Relaxed surfaces of ZrTi2Cr3Ge3 (Amm2)

Miller indices refer to the conventional cell with roughly a = 3.6 Å, b = 11.6 Å, c = 6.7 Å. A slab's termination, or an adsorbate's site, needn't be the most stable one. Unless it was free, the lattice is the bulk crystal's, which may come from another functional.

A (102) slab (15 Cr, 15 Ge, 10 Ti and 5 Zr atoms, net moment 33.2 μB), relaxed in r2SCAN with the first 13 atoms held:
45
Lattice="7.6325 0 0 1.2145 7.5353 0 0 0 26.0817" pbc="T T F"
Ge 4.998 3.093 11.148
Cr 3.416 4.95 11.185
Ge 1.256 1.609 12.431
Ge 7.059 6.552 12.431
Ti 0.854 4.269 12.636
Ti 4.496 7.372 12.636
Cr 3.42 2.732 13.029
Cr 5.606 4.593 13.029
Zr 6.229 1.648 13.215
Ge 3.256 5.138 13.613
Cr 1.674 6.995 13.651
Ge 4.103 1.061 14.896
Ge 7.146 3.654 14.896
Ge 2.845 2.551 7.479
Ge 5.876 5.133 7.479
Ti 4.215 0.225 7.915
Ti 7.954 3.41 7.915
Cr 1.462 0.619 8.219
Cr 8.004 6.19 8.219
Zr 3.228 5.171 8.276
Ge 6.678 1.12 8.402
Cr 5.088 2.988 8.671
Ge 1.18 4.543 10.04
Ge 4.175 7.093 10.04
Ti 2.596 2.259 10.217
Ti 6.204 5.332 10.217
Cr 5.183 0.679 10.469
Cr 7.352 2.526 10.469
Zr 1.504 7.195 10.712
Ti 1.553 1.91 15.108
Ti 6.714 6.306 15.108
Cr 1.678 4.799 15.559
Cr 3.842 6.642 15.559
Zr 4.466 3.718 15.684
Ge 1.475 7.23 16.019
Cr 6.288 1.578 16.225
Ti 3.874 0.805 17.473
Ge 2.37 3.09 17.49
Ti 7.436 3.839 17.473
Ge 5.419 5.687 17.49
Cr 0.984 1.073 17.919
Cr 7.631 6.735 17.919
Zr 2.738 5.746 18.064
Cr 4.732 3.405 18.496
Ge 6.318 1.544 18.792

A (131) slab (15 Cr, 15 Ge, 10 Ti and 5 Zr atoms, net moment 33.5 μB), relaxed in r2SCAN with the first 15 atoms held:
45
Lattice="7.6215 0 0 -1.1943 7.5385 0 0 0 26.1704" pbc="T T F"
Ti 5.542 1.243 11.003
Zr 0.355 5.678 11.003
Ge 0.017 2.932 11.188
Ge 2.956 0.515 11.267
Ge 3.768 4.494 12.436
Cr 5.412 6.352 12.441
Ti 0.859 1.014 12.891
Cr 3.668 2.099 13.08
Cr 1.471 3.968 13.072
Zr 6.232 3.638 13.471
Ti 2.603 6.742 13.471
Ge 5.894 0.892 13.656
Ge 0.017 6.014 13.735
Ge 2.023 2.454 14.904
Cr 3.668 4.312 14.909
Ge 0.727 0.9 7.273
Cr 2.349 2.737 7.664
Cr 6.069 0.453 8.153
Ti 4.291 5.074 8.239
Cr -0.58 6.049 8.156
Zr 3.222 0.127 8.543
Ti -0.349 3.16 8.629
Ge 1.693 4.948 8.622
Ge 4.692 2.504 8.692
Cr 0.8 0.935 9.87
Ge 5.558 6.615 10.045
Ti 2.627 3.066 10.441
Cr 5.403 4.163 10.548
Cr 3.234 5.997 10.558
Ti 5.603 6.583 15.403
Cr 1.906 0.051 15.62
Cr -0.269 1.885 15.639
Zr 4.493 1.622 15.921
Ti 0.892 4.715 15.907
Ge 5.895 4.015 16.132
Ge 2.975 6.401 16.091
Cr 2.013 2.364 17.404
Ge 0.408 0.486 17.642
Ti 3.805 4.473 17.726
Cr 6.697 5.56 17.938
Cr 4.466 7.478 17.93
Ti 6.758 2.782 18.205
Zr 1.724 7.101 18.37
Ge 1.255 4.416 18.647
Ge 4.27 2.017 18.723

A (122) slab (15 Cr, 15 Ge, 10 Ti and 5 Zr atoms, net moment 35.2 μB), relaxed in r2SCAN with the first 16 atoms held:
45
Lattice="6.7053 0 0 3.3402 9.3174 0 0 0 25.6153" pbc="T T F"
Cr 8.387 9.315 11.307
Zr 8.669 6.403 12.039
Ge 3.393 4.027 12.098
Ti 2.759 1.426 12.44
Ge 6.73 1.453 12.405
Cr 7.539 3.755 12.44
Cr 4.169 8.423 12.428
Ti 5.319 5.765 12.841
Ge 6.634 8.123 12.806
Cr 5.047 2.851 13.576
Zr 8.669 9.257 14.309
Ge 3.393 6.881 14.367
Cr 0.829 1.96 14.697
Ti 2.759 4.279 14.71
Ge 6.73 4.307 14.675
Cr 7.539 6.609 14.71
Ge 6.783 7.74 7.514
Zr 2.03 0.742 7.575
Ge 3.306 5.125 7.688
Cr 4.27 7.436 7.915
Cr 4.168 2.818 8.037
Ti 6.032 5.118 8.097
Ge 6.644 2.441 8.154
Ti 5.304 0.124 8.46
Cr 8.357 6.484 8.998
Zr 1.944 3.598 9.711
Ge 3.364 1.202 9.869
Cr 0.81 0.88 10.144
Cr 4.182 5.509 10.089
Ge 3.363 7.873 10.159
Ti 6.092 7.915 10.194
Ti 5.342 2.913 10.591
Ge 6.642 5.3 10.58
Ge 3.304 1.664 15.031
Ti 5.332 8.582 15.153
Cr 5.044 5.731 15.948
Zr 5.305 2.79 16.562
Ge 6.678 0.429 16.751
Ti 2.724 7.066 16.796
Cr 4.126 0.115 16.937
Cr 7.645 4.687 16.91
Ti 1.964 2.199 17.149
Ge 6.84 7.024 17.146
Ge 3.365 4.498 17.449
Cr 4.962 8.36 17.972

A (100) slab (9 Cr, 9 Ge, 6 Ti and 3 Zr atoms, net moment 16.6 μB), relaxed in r2SCAN with the first 9 atoms held:
27
Lattice="6.6928 0 0 3.3464 5.8105 0 0 0 24.1153" pbc="T T F"
Cr 5.022 0 11.146
Cr 0.831 1.435 11.146
Ge 3.366 1.999 11.146
Ge 6.712 3.812 11.146
Cr 4.177 4.375 11.146
Zr 2.757 0 12.969
Ge 6.644 0 12.969
Ti 5.318 2.392 12.969
Ti 1.971 3.418 12.969
Cr 4.945 0 7.414
Cr 0.887 1.513 7.495
Ge 3.369 1.987 7.473
Ge 6.716 3.824 7.473
Cr 4.233 4.297 7.495
Zr 2.748 0 9.335
Ge 6.627 0 9.278
Ti 5.33 2.38 9.359
Ti 1.983 3.431 9.359
Cr 5.042 0 14.847
Cr 0.828 1.422 14.848
Ge 3.362 1.982 14.75
Ge 6.709 3.829 14.75
Cr 4.175 4.389 14.848
Ti 5.374 2.308 16.362
Ti 2.028 3.503 16.362
Zr 2.73 0 16.51
Ge 6.642 0 16.773

A (140) slab (30 Cr, 30 Ge, 20 Ti and 10 Zr atoms, net moment 71.6 μB), relaxed in r2SCAN with the first 28 atoms held:
90
Lattice="9.9065 0 0 -4.5216 12.5988 0 0 0 26.3608" pbc="T T F"
Ge 7.271 2.589 11.335
Ti -0.932 4.682 11.31
Ge 5.01 8.888 11.335
Ti -3.193 10.981 11.31
Cr 1.713 5.946 12.044
Cr -0.548 12.245 12.044
Ti 6.819 0.353 12.779
Ge 7.204 6.12 12.753
Ti 4.558 6.652 12.779
Ge 4.943 12.42 12.753
Zr 1.867 1.296 13.18
Cr 8.939 2.326 13.194
Ge 0.919 3.937 13.18
Cr 3.4 3.893 13.167
Zr -0.394 7.595 13.18
Cr 6.678 8.625 13.194
Ge -1.342 10.237 13.18
Cr 1.139 10.193 13.167
Ge 4.587 1.626 13.608
Ti 6.291 3.719 13.582
Ge 2.326 7.925 13.608
Ti 4.03 10.018 13.582
Cr -0.971 4.982 14.317
Cr -3.232 11.282 14.317
Ge 4.52 5.157 15.025
Ge 2.259 11.456 15.025
Ti 1.874 5.689 15.051
Ti -0.387 11.989 15.051
Cr -0.559 1.579 7.671
Ge 4.83 1.662 8.148
Ge 2.593 7.937 8.166
Ge 3.998 11.947 8.316
Ti 2.279 2.242 8.435
Ge 6.169 6.002 8.461
Ti 0.083 8.591 8.467
Zr 7.124 3.326 8.686
Cr 4.29 4.191 8.669
Cr -1.26 5.88 8.749
Zr 4.999 9.361 8.682
Cr 2.034 10.425 8.667
Cr -3.431 12.045 8.726
Ge 0.029 3.67 8.929
Ge -2.193 9.82 8.954
Ti 1.708 5.694 9.22
Ti -0.563 11.934 9.183
Cr 6.762 0.642 9.582
Cr 4.34 6.91 9.781
Ti -0.418 1.311 10.445
Ge 2.23 0.785 10.536
Ti -2.703 7.623 10.514
Ge -0.045 7.111 10.554
Cr 6.144 4.891 10.81
Cr 3.931 11.186 10.757
Zr 4.569 2.246 10.918
Cr 1.724 3.326 10.875
Zr 2.291 8.587 10.932
Cr -0.49 9.654 10.898
Ge 1.416 11.29 10.926
Ge 3.65 4.901 10.961
Zr 9.084 0.343 15.424
Ge 8.032 2.997 15.435
Zr 6.812 6.62 15.446
Ge 5.85 9.242 15.409
Cr -1.568 9.252 15.438
Cr 0.638 2.948 15.506
Cr 6.164 1.314 15.599
Cr 3.918 7.658 15.554
Ge 1.919 0.678 15.823
Ge -0.363 6.993 15.812
Ti 1.369 9.083 15.844
Ti 3.624 2.765 15.91
Cr 4.03 10.349 16.577
Cr 6.152 3.982 16.778
Ti -2.985 11.033 17.141
Ti -0.837 4.808 17.179
Ge 1.754 4.291 17.436
Ge -0.396 10.461 17.413
Cr 3.677 0.371 17.622
Cr 1.329 6.815 17.631
Cr 8.164 1.929 17.69
Zr 4.123 5.818 17.664
Cr 5.731 8.291 17.708
Zr 2.004 11.827 17.685
Ti 0.984 1.748 17.941
Ti -1.452 8.082 17.876
Ge 3.153 8.498 17.9
Ge 5.662 1.862 18.051
Ge 6.918 6.007 18.229
Ge 4.802 12.24 18.173
Cr 3.582 3.056 18.662
